Relaxed structures from a DFT study of SiH2OCH3 adsorbed on Si-terminated ZrSi2(021) (axes c < a < b)

They can include metastable forms and reference structures, such as a clean host or a free molecule. Learned potentials proposed many of the starting structures, and made any amorphous part.

A slab (CH5OSi37Zr18), relaxed in rev-vdW-DF2 with the first 30 atoms held:
62
Lattice="9.9472 0 0 -3.7619 9.2084 0 0 0 25" pbc="T T F"
Si 2.498 0.55 6
Si 4.559 3.619 6
Si 6.621 6.689 6
Si 7.399 1.712 6.352
Si -0.487 4.781 6.352
Si 1.575 7.851 6.352
Zr 9.669 0.187 7.045
Zr 1.783 3.256 7.045
Zr 3.845 6.326 7.045
Zr 4.782 1.242 7.301
Zr 6.844 4.311 7.301
Zr -1.041 7.381 7.301
Si -0.833 2.787 7.994
Si 1.229 5.856 7.994
Si 3.291 8.926 7.994
Si 2.007 0.879 8.345
Si 4.068 3.949 8.345
Si 6.13 7.018 8.345
Si 5.917 2.707 9.291
Si -1.969 5.777 9.291
Si 0.093 8.846 9.291
Si 8.756 0.8 9.642
Si 0.871 3.869 9.642
Si 2.932 6.939 9.642
Zr 3.141 2.345 10.335
Zr 5.202 5.414 10.335
Zr -2.683 8.484 10.335
Zr 6.14 0.33 10.591
Zr 8.202 3.4 10.591
Zr 0.316 6.469 10.591
Si 0.502 1.891 11.312
Si 2.577 4.962 11.273
Si 4.628 8.016 11.274
Si -0.393 9.171 11.626
Si 5.419 3.058 11.652
Si -2.48 6.105 11.652
Si 7.263 1.823 12.584
Si -0.64 4.865 12.584
Si 1.421 7.954 12.588
Si 2.271 2.961 13.017
Si 4.341 5.994 13.013
Si -3.583 9.055 13.019
Zr 4.592 1.384 13.582
Zr 6.636 4.451 13.644
Zr -1.245 7.502 13.585
Zr 1.683 5.562 13.861
Zr 3.734 8.617 13.863
Zr -0.404 2.498 14
Si 1.962 0.911 14.333
Si 3.904 4.078 14.553
Si 5.95 7.122 14.554
Si 6.964 1.936 14.905
Si -0.857 5.093 14.907
Si 1.189 8.109 14.924
O -0.045 2.226 16.31
Si 1.397 1.333 16.527
H 8.156 2.829 17.248
H 2.341 2.204 17.298
H 1.043 0.153 17.379
C -0.715 2.779 17.461
H -0.33 3.791 17.658
H -0.542 2.13 18.334

A slab (CH5OSi37Zr18), relaxed in rev-vdW-DF2 with the first 30 atoms held:
62
Lattice="9.9472 0 0 -3.7619 9.2084 0 0 0 25" pbc="T T F"
Si 2.498 0.55 6
Si 4.559 3.619 6
Si 6.621 6.689 6
Si 7.399 1.712 6.352
Si -0.487 4.781 6.352
Si 1.575 7.851 6.352
Zr 9.669 0.187 7.045
Zr 1.783 3.256 7.045
Zr 3.845 6.326 7.045
Zr 4.782 1.242 7.301
Zr 6.844 4.311 7.301
Zr -1.041 7.381 7.301
Si -0.833 2.787 7.994
Si 1.229 5.856 7.994
Si 3.291 8.926 7.994
Si 2.007 0.879 8.345
Si 4.068 3.949 8.345
Si 6.13 7.018 8.345
Si 5.917 2.707 9.291
Si -1.969 5.777 9.291
Si 0.093 8.846 9.291
Si 8.756 0.8 9.642
Si 0.871 3.869 9.642
Si 2.932 6.939 9.642
Zr 3.141 2.345 10.335
Zr 5.202 5.414 10.335
Zr -2.683 8.484 10.335
Zr 6.14 0.33 10.591
Zr 8.202 3.4 10.591
Zr 0.316 6.469 10.591
Si 0.507 1.888 11.28
Si 2.576 4.96 11.275
Si 4.63 8.017 11.277
Si -0.397 9.176 11.64
Si 5.41 3.058 11.66
Si -2.485 6.113 11.66
Si 7.243 1.823 12.585
Si -0.648 4.884 12.585
Si 1.419 7.956 12.591
Si 2.276 2.951 13.018
Si 4.331 5.994 13.003
Si -3.573 9.057 13.016
Zr 4.592 1.387 13.62
Zr 6.631 4.454 13.65
Zr -1.249 7.506 13.62
Zr -0.406 2.502 13.875
Zr 1.676 5.556 13.863
Zr 3.737 8.623 13.868
Si 1.931 0.93 14.404
Si 5.939 7.115 14.539
Si 3.899 4.085 14.552
Si 7.008 1.947 14.921
Si -0.855 5.058 14.918
Si 1.201 8.102 14.927
H -0.305 2.486 16.015
Si 0.932 1.622 16.391
H 1.789 2.532 17.211
H -2.206 8.03 17.186
O 0.229 0.442 17.303
C -2.789 8.602 17.928
H 6.439 7.924 18.406
H -2.104 9.004 18.693

A slab (CH5OSi37Zr18), relaxed in rev-vdW-DF2 with the first 30 atoms held:
62
Lattice="9.9472 0 0 -3.7619 9.2084 0 0 0 25" pbc="T T F"
Si 2.498 0.55 6
Si 4.559 3.619 6
Si 6.621 6.689 6
Si 7.399 1.712 6.352
Si -0.487 4.781 6.352
Si 1.575 7.851 6.352
Zr 9.669 0.187 7.045
Zr 1.783 3.256 7.045
Zr 3.845 6.326 7.045
Zr 4.782 1.242 7.301
Zr 6.844 4.311 7.301
Zr -1.041 7.381 7.301
Si -0.833 2.787 7.994
Si 1.229 5.856 7.994
Si 3.291 8.926 7.994
Si 2.007 0.879 8.345
Si 4.068 3.949 8.345
Si 6.13 7.018 8.345
Si 5.917 2.707 9.291
Si -1.969 5.777 9.291
Si 0.093 8.846 9.291
Si 8.756 0.8 9.642
Si 0.871 3.869 9.642
Si 2.932 6.939 9.642
Zr 3.141 2.345 10.335
Zr 5.202 5.414 10.335
Zr -2.683 8.484 10.335
Zr 6.14 0.33 10.591
Zr 8.202 3.4 10.591
Zr 0.316 6.469 10.591
Si 0.507 1.888 11.281
Si 2.576 4.96 11.275
Si 4.63 8.017 11.277
Si -0.396 9.176 11.64
Si 5.41 3.058 11.66
Si -2.485 6.113 11.66
Si 7.243 1.823 12.586
Si -0.648 4.883 12.584
Si 1.419 7.956 12.591
Si 2.276 2.95 13.017
Si 4.331 5.994 13.004
Si -3.573 9.057 13.016
Zr 4.592 1.386 13.62
Zr 6.631 4.454 13.649
Zr -1.249 7.506 13.62
Zr -0.406 2.501 13.876
Zr 1.676 5.556 13.863
Zr 3.737 8.623 13.867
Si 1.932 0.93 14.403
Si 5.939 7.115 14.538
Si 3.9 4.084 14.552
Si 7.008 1.947 14.921
Si -0.854 5.058 14.918
Si 1.201 8.101 14.927
H -0.311 2.471 16.019
Si 0.935 1.619 16.392
H 1.79 2.535 17.207
H -2.243 7.988 17.178
O 0.244 0.438 17.313
C -2.761 8.605 17.934
H 6.483 7.968 18.486
H -2.016 9.018 18.635

A slab (CH5OSi37Zr18), relaxed in rev-vdW-DF2 with the first 30 atoms held:
62
Lattice="9.9472 0 0 -3.7619 9.2084 0 0 0 25" pbc="T T F"
Si 2.498 0.55 6
Si 4.559 3.619 6
Si 6.621 6.689 6
Si 7.399 1.712 6.352
Si -0.487 4.781 6.352
Si 1.575 7.851 6.352
Zr 9.669 0.187 7.045
Zr 1.783 3.256 7.045
Zr 3.845 6.326 7.045
Zr 4.782 1.242 7.301
Zr 6.844 4.311 7.301
Zr -1.041 7.381 7.301
Si -0.833 2.787 7.994
Si 1.229 5.856 7.994
Si 3.291 8.926 7.994
Si 2.007 0.879 8.345
Si 4.068 3.949 8.345
Si 6.13 7.018 8.345
Si 5.917 2.707 9.291
Si -1.969 5.777 9.291
Si 0.093 8.846 9.291
Si 8.756 0.8 9.642
Si 0.871 3.869 9.642
Si 2.932 6.939 9.642
Zr 3.141 2.345 10.335
Zr 5.202 5.414 10.335
Zr -2.683 8.484 10.335
Zr 6.14 0.33 10.591
Zr 8.202 3.4 10.591
Zr 0.316 6.469 10.591
Si 0.504 1.883 11.256
Si 2.583 4.948 11.287
Si 4.636 8.022 11.258
Si 3.324 -0.001 11.658
Si 5.397 3.075 11.695
Si 7.441 6.126 11.674
Si -0.67 4.906 12.571
Si 1.372 7.988 12.588
Si 7.195 1.847 12.65
Si -3.592 9.102 12.931
Si 2.245 2.909 12.995
Si 4.361 5.999 13.025
Zr -1.284 7.549 13.64
Zr 4.545 1.376 13.699
Zr 6.659 4.495 13.751
Zr 1.641 5.591 13.818
Zr 3.719 8.605 13.823
Zr -0.393 2.501 13.856
Si 1.751 0.957 14.524
Si 3.735 4.109 14.491
Si 5.977 7.252 14.506
Si -0.799 5.057 14.902
Si 1.195 8.091 14.935
Si 7.113 1.83 15.035
H 4.277 1.603 15.657
Si 5.183 3.003 15.965
O 6.1 4.541 16.036
H 7.206 5.91 17.112
C 6.824 4.886 17.224
H 4.952 2.788 17.425
H 7.669 4.192 17.384
H 6.143 4.84 18.088

A slab (CH5OSi37Zr18), relaxed in rev-vdW-DF2 with the first 30 atoms held:
62
Lattice="9.9472 0 0 -3.7619 9.2084 0 0 0 25" pbc="T T F"
Si 2.498 0.55 6
Si 4.559 3.619 6
Si 6.621 6.689 6
Si 7.399 1.712 6.352
Si -0.487 4.781 6.352
Si 1.575 7.851 6.352
Zr 9.669 0.187 7.045
Zr 1.783 3.256 7.045
Zr 3.845 6.326 7.045
Zr 4.782 1.242 7.301
Zr 6.844 4.311 7.301
Zr -1.041 7.381 7.301
Si -0.833 2.787 7.994
Si 1.229 5.856 7.994
Si 3.291 8.926 7.994
Si 2.007 0.879 8.345
Si 4.068 3.949 8.345
Si 6.13 7.018 8.345
Si 5.917 2.707 9.291
Si -1.969 5.777 9.291
Si 0.093 8.846 9.291
Si 8.756 0.8 9.642
Si 0.871 3.869 9.642
Si 2.932 6.939 9.642
Zr 3.141 2.345 10.335
Zr 5.202 5.414 10.335
Zr -2.683 8.484 10.335
Zr 6.14 0.33 10.591
Zr 8.202 3.4 10.591
Zr 0.316 6.469 10.591
Si 0.51 1.881 11.267
Si 2.571 4.967 11.258
Si 4.632 8.019 11.262
Si 5.402 3.063 11.654
Si -2.487 6.15 11.691
Si -0.427 9.164 11.67
Si 7.224 1.831 12.576
Si -0.667 4.91 12.578
Si 1.393 7.965 12.604
Si 2.288 3.008 12.979
Si 4.295 5.991 12.961
Si -3.575 9.022 13.024
Zr 4.587 1.397 13.616
Zr 6.609 4.463 13.646
Zr -0.407 2.495 13.778
Zr -1.252 7.508 13.8
Zr 3.741 8.628 13.841
Zr 1.667 5.564 13.872
Si 1.869 1.03 14.309
Si 3.895 4.091 14.541
Si 5.849 7.049 14.534
Si 7.047 1.962 14.914
Si -0.841 4.954 14.913
Si 1.258 8.133 14.945
O -1.737 7.933 16.234
Si 1.726 0.384 16.52
H -2.274 6.163 17.173
H 0.429 0.45 17.266
H 2.806 0.912 17.415
C -1.648 7.046 17.368
H -0.6 6.741 17.511
H -2.015 7.553 18.275
